Relaxed structures: Pca21 HfO2(210) on P-3m1 MgBe2N2(0001)

1 cell of HfO2(210) on 8 of MgBe2N2(0001), with [001] along [1-100]; the film is strained by +3.9% and +1.0% in the plane and −1.5% along its normal. The learned potential PET-MAD placed the film on the substrate, for up to three pairs of terminations. DFT then relaxed up to 6 Å on each side of the interface, with the rest of the substrate held and the rest of the film rigid, and the same atoms of each slab alone.

The interface (64 Be, 32 Hf, 32 Mg, 64 N and 64 O atoms), relaxed in r2SCAN+rVV10:
256
Lattice="0 5.0874 0 -11.7488 0 0 0 0 51.2" pbc="T T F"
Be -10.278 0.849 6.652
Be -7.34 0.849 6.652
Be -4.403 0.849 6.652
Be -1.466 0.849 6.652
Be -11.746 3.392 6.652
Be -8.809 3.392 6.652
Be -5.872 3.392 6.652
Be -2.935 3.392 6.652
N -11.747 1.696 6.999
N -8.809 1.696 6.999
N -5.872 1.696 6.999
N -2.935 1.696 6.999
N -10.278 4.24 6.999
N -7.341 4.24 6.999
N -4.404 4.24 6.999
N -1.466 4.24 6.999
Mg -11.743 0.002 8.446
Mg -8.806 0.002 8.446
Mg -5.869 0.002 8.446
Mg -2.932 0.002 8.446
Mg -10.275 2.545 8.446
Mg -7.338 2.545 8.446
Mg -4.4 2.545 8.446
Mg -1.463 2.545 8.446
N -10.276 0.849 9.847
N -7.339 0.849 9.847
N -4.402 0.849 9.847
N -1.465 0.849 9.847
N -11.745 3.393 9.847
N -8.808 3.393 9.847
N -5.87 3.393 9.847
N -2.933 3.393 9.847
Be -11.746 1.697 10.319
Be -8.809 1.697 10.319
Be -5.872 1.697 10.319
Be -2.934 1.697 10.319
Be -10.277 4.241 10.319
Be -7.34 4.241 10.319
Be -4.403 4.241 10.319
Be -1.466 4.241 10.319
Be -10.28 0.848 11.611
Be -7.343 0.848 11.611
Be -4.406 0.848 11.611
Be -1.469 0.848 11.611
Be -8.812 3.392 11.611
Be -5.874 3.392 11.611
Be -2.937 3.392 11.611
Be 0 3.392 11.611
N -8.812 1.696 12.09
N -5.874 1.696 12.09
N -2.937 1.696 12.09
N 0 1.696 12.09
N -10.28 4.239 12.09
N -7.343 4.239 12.09
N -4.406 4.239 12.09
N -1.469 4.239 12.09
Mg -8.812 0 13.487
Mg -5.874 0 13.487
Mg -2.937 0 13.487
Mg 0 0 13.487
Mg -10.28 2.544 13.487
Mg -7.343 2.544 13.487
Mg -4.406 2.544 13.487
Mg -1.469 2.544 13.487
N -10.28 0.848 14.883
N -7.343 0.848 14.883
N -4.406 0.848 14.883
N -1.469 0.848 14.883
N -8.812 3.392 14.883
N -5.874 3.392 14.883
N -2.937 3.392 14.883
N 0 3.392 14.883
Be -8.812 1.696 15.363
Be -5.874 1.696 15.363
Be -2.937 1.696 15.363
Be 0 1.696 15.363
Be -10.28 4.239 15.363
Be -7.343 4.239 15.363
Be -4.406 4.239 15.363
Be -1.469 4.239 15.363
Be -10.28 0.848 16.664
Be -7.343 0.848 16.664
Be -4.406 0.848 16.664
Be -1.469 0.848 16.664
Be -8.812 3.392 16.664
Be -5.874 3.392 16.664
Be -2.937 3.392 16.664
Be 0 3.392 16.664
N -8.812 1.696 17.143
N -5.874 1.696 17.143
N -2.937 1.696 17.143
N 0 1.696 17.143
N -10.28 4.239 17.143
N -7.343 4.239 17.143
N -4.406 4.239 17.143
N -1.469 4.239 17.143
Mg -8.812 0 18.54
Mg -5.874 0 18.54
Mg -2.937 0 18.54
Mg 0 0 18.54
Mg -10.28 2.544 18.54
Mg -7.343 2.544 18.54
Mg -4.406 2.544 18.54
Mg -1.469 2.544 18.54
N -10.28 0.848 19.937
N -7.343 0.848 19.937
N -4.406 0.848 19.937
N -1.469 0.848 19.937
N -8.812 3.392 19.937
N -5.874 3.392 19.937
N -2.937 3.392 19.937
N 0 3.392 19.937
Be -8.812 1.696 20.416
Be -5.874 1.696 20.416
Be -2.937 1.696 20.416
Be 0 1.696 20.416
Be -10.28 4.239 20.416
Be -7.343 4.239 20.416
Be -4.406 4.239 20.416
Be -1.469 4.239 20.416
Be -10.276 0.849 21.701
Be -7.342 0.839 21.71
Be -4.411 0.845 21.703
Be -1.47 0.859 21.708
Be -8.815 3.388 21.719
Be -5.874 3.398 21.721
Be -2.929 3.391 21.72
Be -0.004 3.389 21.712
N -11.747 1.705 22.18
N -8.802 1.686 22.194
N -5.881 1.687 22.199
N -2.941 1.703 22.187
N -10.286 4.233 22.179
N -7.342 4.244 22.198
N -4.405 4.24 22.186
N -1.466 4.243 22.189
Mg -11.737 0.05 23.54
Mg -5.853 0.009 23.617
Mg -2.951 0.045 23.553
Mg -10.29 2.508 23.613
Mg -7.337 2.516 23.591
Mg -4.406 2.52 23.592
Mg -8.849 5.07 23.58
Mg -1.447 2.532 23.665
N -10.267 0.8 24.913
N -8.823 3.395 24.942
N -4.406 0.815 25.011
N -1.45 0.893 24.959
N -5.858 3.36 24.958
N -2.9 3.466 25.066
N -0.075 3.448 25.191
Be -1.494 4.402 25.223
N -7.288 0.736 25.341
Be -7.334 4.1 25.32
Be -4.414 4.233 25.353
Be -10.303 4.265 25.379
Be -2.985 1.642 25.538
Be -8.939 1.726 25.557
Be -5.687 1.785 25.647
Be -11.637 1.429 25.651
O -8.925 1.841 27.116
O -2.991 1.81 27.127
Hf -1.335 2.93 27.244
O -11.621 1.514 27.352
Hf -7.3 0.697 27.493
O -5.655 1.859 27.538
O -11.341 4.031 27.935
O -5.636 4.43 27.939
O -2.121 4.597 28.15
Hf -3.954 0.463 28.232
Hf -9.82 2.896 28.507
O -8.416 4.413 28.522
Hf -0.297 0.392 29.159
O -1.478 2.118 29.253
O -7.687 1.848 29.356
Hf -5.906 2.994 29.44
O -4.227 1.688 29.809
O -10.413 1.546 29.949
O -4.112 4.204 30.065
O -10.236 4.12 30.263
Hf -8.548 0.256 30.504
O -6.627 4.627 30.532
Hf -2.527 2.941 30.773
O -1.323 4.678 30.761
O -6.035 2.134 31.509
Hf -4.852 0.396 31.566
O -0.761 2.154 31.838
Hf -10.594 2.861 31.85
O -8.82 1.617 32.086
O -3.239 1.611 32.296
O -8.7 4.147 32.314
O -3.142 4.168 32.474
Hf -1.377 0.33 32.761
O -11.198 4.68 32.773
Hf -7.128 2.894 33.058
O -5.934 4.671 33.069
Hf -9.418 0.351 33.833
O -10.634 2.113 33.819
O -5.364 2.149 34.12
Hf -3.421 2.876 34.13
O -1.67 1.618 34.416
O -7.86 1.611 34.578
O -1.573 4.147 34.596
O -7.763 4.168 34.756
Hf -5.999 0.33 35.042
O -4.071 4.68 35.055
Hf 0 2.894 35.339
O -10.555 4.671 35.351
Hf -2.29 0.351 36.114
O -3.506 2.113 36.101
O -9.985 2.149 36.402
Hf -8.043 2.876 36.411
O -6.292 1.618 36.698
O -0.733 1.611 36.859
O -6.194 4.147 36.877
O -0.636 4.168 37.038
Hf -10.62 0.33 37.324
O -8.692 4.68 37.337
Hf -4.621 2.894 37.621
O -3.427 4.671 37.632
Hf -6.911 0.351 38.396
O -8.127 2.113 38.382
O -2.858 2.149 38.684
Hf -0.915 2.876 38.693
O -10.913 1.618 38.98
O -5.354 1.611 39.141
O -10.815 4.147 39.159
O -5.257 4.168 39.319
Hf -3.466 0.314 39.612
O -1.558 4.687 39.615
Hf -9.176 2.986 39.883
O -8.021 4.73 39.968
Hf -11.513 0.416 40.634
O -1.016 2.095 40.677
Hf -5.449 2.793 40.942
O -7.413 2.182 40.954
O -3.76 1.554 41.261
O -9.931 1.708 41.357
O -3.72 4.085 41.48
O -9.921 4.288 41.603
Hf -8.253 0.547 41.99
O -6.305 4.442 42.1
O -0.781 4.493 42.13
Hf -2.177 2.81 42.262
O -5.59 1.947 42.954
Hf -4.279 0.238 43.14
O -0.175 1.948 43.273
Hf -10.162 3.114 43.262
O -8.485 1.977 43.567
O -2.723 1.456 43.654
O -8.454 4.468 43.663
Hf -6.786 3.369 43.764
Hf -0.97 0.2 43.917
O -2.624 4.087 43.853
O -11.153 4.282 44.556
O -5.407 4.499 44.578

The strained slab of Pca21 HfO2(210) alone (32 Hf and 64 O atoms), relaxed in r2SCAN+rVV10:
96
Lattice="0 5.0874 0 -11.7488 0 0 0 0 30.72" pbc="T T F"
O -2.914 1.739 6.535
O -8.664 1.958 6.517
O -11.448 1.546 7.235
Hf -1.344 2.747 7.16
Hf -7.279 0.838 7.326
O -5.609 1.93 7.434
O -11.339 4.003 7.437
O -5.572 4.527 7.53
Hf -3.898 0.579 7.834
O -2.135 4.49 7.831
Hf -9.788 2.781 7.954
O -8.471 4.494 8.133
Hf -0.146 0.269 8.822
O -7.769 1.905 8.99
O -1.542 1.955 8.954
Hf -5.813 3.097 9.093
O -4.148 1.75 9.492
O -10.356 1.535 9.607
O -4.128 4.261 9.733
O -10.306 4.091 9.825
Hf -8.619 0.246 10.139
O -6.645 4.747 10.128
Hf -2.549 2.967 10.448
O -1.301 4.649 10.419
O -6.038 2.206 11.125
Hf -4.88 0.453 11.199
O -0.76 2.153 11.477
Hf -10.599 2.855 11.47
O -8.816 1.623 11.734
O -3.246 1.62 11.933
O -8.707 4.155 11.951
O -3.149 4.177 12.111
Hf -1.384 0.339 12.397
O -11.205 4.689 12.41
Hf -7.134 2.903 12.694
O -5.941 4.68 12.705
Hf -9.425 0.359 13.469
O -10.641 2.122 13.455
O -5.371 2.158 13.757
Hf -3.428 2.885 13.766
O -1.677 1.626 14.053
O -7.867 1.62 14.214
O -1.58 4.155 14.232
O -7.77 4.177 14.393
Hf -6.006 0.339 14.679
O -4.078 4.689 14.691
Hf -0.007 2.903 14.976
O -10.562 4.68 14.987
O -3.513 2.122 15.737
Hf -2.297 0.359 15.751
O -9.992 2.158 16.038
Hf -8.05 2.885 16.048
O -6.299 1.626 16.334
O -0.74 1.62 16.496
O -6.201 4.155 16.514
O -0.643 4.177 16.674
Hf -10.627 0.339 16.96
O -8.699 4.689 16.973
Hf -4.628 2.903 17.257
O -3.434 4.68 17.268
Hf -6.918 0.359 18.032
O -8.134 2.122 18.019
O -2.865 2.158 18.32
Hf -0.922 2.885 18.329
O -10.92 1.626 18.616
O -5.361 1.62 18.777
O -10.822 4.155 18.795
O -5.264 4.177 18.956
Hf -3.473 0.323 19.248
O -1.565 4.695 19.252
Hf -9.183 2.994 19.52
O -8.028 4.738 19.604
Hf -11.52 0.425 20.271
O -1.023 2.103 20.313
O -7.42 2.19 20.59
Hf -5.456 2.801 20.579
O -3.767 1.562 20.898
O -9.938 1.716 20.994
O -3.727 4.093 21.116
O -9.928 4.296 21.239
Hf -8.26 0.556 21.626
O -6.312 4.451 21.736
O -0.788 4.502 21.766
Hf -2.184 2.818 21.898
O -5.597 1.956 22.591
Hf -4.287 0.246 22.777
O -0.182 1.956 22.91
Hf -10.169 3.123 22.899
O -8.492 1.986 23.203
O -2.729 1.464 23.291
O -8.461 4.476 23.299
Hf -6.793 3.378 23.4
O -2.631 4.095 23.489
Hf -0.978 0.208 23.553
O -11.16 4.291 24.193
O -5.414 4.507 24.214
